Relaxed surfaces of TiPt8 (I4/mmm)

Miller indices refer to the conventional cell with roughly a = 8.3 Å, c = 3.9 Å. A slab's termination, or an adsorbate's site, needn't be the most stable one. Unless it was free, the lattice is the bulk crystal's, which may come from another functional.

A (301) slab (40 Pt and 5 Ti atoms), relaxed in r2SCAN+rVV10:
45
Lattice="8.2912 0 0 4.1148 7.1981 0 0 0 23.8016" pbc="T T F"
Pt 5.473 1.59 7.346
Pt 8.292 1.565 7.348
Pt 4.096 3.963 7.346
Pt 5.474 6.422 7.348
Pt 6.867 3.984 7.417
Pt 9.663 3.975 7.43
Pt 8.247 6.416 7.43
Pt 11.039 6.405 7.36
Ti 2.76 1.601 7.507
Ti 12.4 7.195 9.523
Pt 2.709 0.013 9.603
Pt 1.356 2.345 9.603
Pt 4.121 2.391 9.614
Pt 6.923 2.368 9.679
Pt 5.492 4.836 9.679
Pt 8.273 4.8 9.726
Pt 11.046 4.843 9.678
Pt 9.686 7.186 9.678
Pt 1.374 0.797 11.84
Pt 6.924 0.758 11.847
Pt 4.094 5.635 11.847
Pt 4.173 0.777 11.901
Pt 2.746 3.237 11.901
Ti 9.663 5.606 11.901
Pt 5.545 3.217 11.962
Pt 8.287 3.257 11.955
Pt 6.94 5.578 11.955
Pt 8.287 1.647 14.122
Pt 9.639 4.027 14.124
Pt 5.543 6.377 14.122
Pt 8.28 6.37 14.124
Pt 11.052 6.413 14.075
Pt 2.799 1.624 14.188
Pt 5.564 1.67 14.199
Pt 4.211 4.001 14.199
Ti 6.925 4.018 14.279
Ti 4.16 2.413 16.294
Pt 0.052 0.03 16.385
Pt 5.547 0.039 16.372
Pt 2.787 4.796 16.372
Pt 8.287 4.808 16.441
Pt 2.823 0.052 16.456
Pt 1.446 2.425 16.456
Pt 6.919 2.449 16.453
Pt 5.56 4.791 16.453

A (110) slab (24 Pt and 3 Ti atoms), relaxed in r2SCAN+rVV10:
27
Lattice="3.894 0 0 1.947 5.8845 0 0 0 30.343" pbc="T T F"
Pt 1.947 0 7.367
Pt 3.894 1.943 7.429
Pt 1.947 3.942 7.429
Ti 0 0 9.205
Pt 1.947 1.904 9.299
Pt 3.894 3.981 9.299
Pt 1.947 0 11.199
Pt 3.894 1.929 11.221
Pt 1.947 3.956 11.221
Pt 1.947 1.937 13.228
Pt 3.894 3.948 13.228
Pt 0 0 13.27
Ti 1.947 0 15.171
Pt 3.894 1.911 15.171
Pt 1.947 3.974 15.171
Pt 0 0 17.073
Pt 1.947 1.937 17.115
Pt 3.894 3.948 17.115
Pt 1.947 0 19.144
Pt 3.894 1.929 19.122
Pt 1.947 3.956 19.122
Pt 1.947 1.904 21.044
Pt 3.894 3.981 21.044
Ti 0 0 21.138
Pt 3.894 1.943 22.914
Pt 1.947 3.942 22.914
Pt 1.947 0 22.976

A (211) slab (64 Pt and 8 Ti atoms), relaxed in r2SCAN+rVV10:
72
Lattice="8.2912 0 0 2.7432 12.0891 0 0 0 25.5386" pbc="T T F"
Pt 5.542 11.576 7.502
Pt 2.76 11.59 7.575
Ti 8.244 11.599 7.666
Pt 6.898 1.624 8.288
Pt 1.365 1.669 8.316
Pt 4.159 1.597 8.38
Pt 8.311 7.594 8.355
Pt 2.706 7.685 8.375
Pt 5.54 7.667 8.421
Pt 9.614 9.892 9.024
Pt 8.327 3.839 9.112
Pt 6.898 9.919 9.093
Pt 2.72 3.82 9.187
Pt 5.52 3.78 9.172
Pt 4.127 9.899 9.203
Pt 4.098 5.988 9.928
Pt 6.933 5.957 9.927
Ti 9.655 6.023 9.943
Ti 8.296 0.045 10.071
Pt 8.336 12.08 10.125
Pt 2.711 0.019 10.195
Pt 8.27 8.267 10.94
Pt 1.35 2.187 11.034
Pt 6.907 2.192 11.041
Pt 2.754 8.217 10.966
Pt 5.483 8.241 11.015
Pt 4.124 2.225 11.097
Pt 2.754 4.528 11.806
Pt 8.283 4.474 11.792
Pt 5.484 4.505 11.859
Pt 6.863 10.527 11.948
Pt 9.66 10.532 11.872
Pt 4.107 10.567 11.894
Pt 9.682 6.659 12.646
Ti 4.118 6.654 12.739
Pt 6.852 6.675 12.746
Pt 8.297 0.633 12.792
Ti 2.74 0.654 12.8
Pt 5.468 0.649 12.892
Pt 5.494 8.83 13.644
Pt 2.739 8.87 13.59
Pt 1.374 2.804 13.679
Pt 4.104 2.78 13.733
Pt 6.867 2.834 13.747
Pt 8.233 8.865 13.667
Pt 2.735 5.084 14.442
Pt 5.508 5.121 14.504
Pt 8.242 5.116 14.497
Pt 4.118 11.157 14.524
Pt 9.622 11.13 14.599
Pt 6.848 11.18 14.572
Pt 4.147 7.289 15.343
Pt 9.556 7.317 15.413
Ti 6.854 7.263 15.468
Pt 2.76 1.32 15.611
Ti 5.494 1.285 15.595
Pt 8.216 1.351 15.612
Pt 5.475 9.498 16.336
Pt 1.338 3.528 16.366
Pt 4.138 3.488 16.352
Pt 6.822 3.469 16.426
Pt 2.703 9.479 16.446
Pt 8.278 9.505 16.515
Pt 4.061 11.73 17.118
Pt 5.493 5.639 17.222
Pt 2.699 5.711 17.158
Pt 6.895 11.712 17.163
Pt 9.582 11.803 17.184
Pt 8.251 5.684 17.25
Ti 9.648 7.798 17.872
Pt 4.059 7.821 18.037
Pt 6.842 7.807 17.963
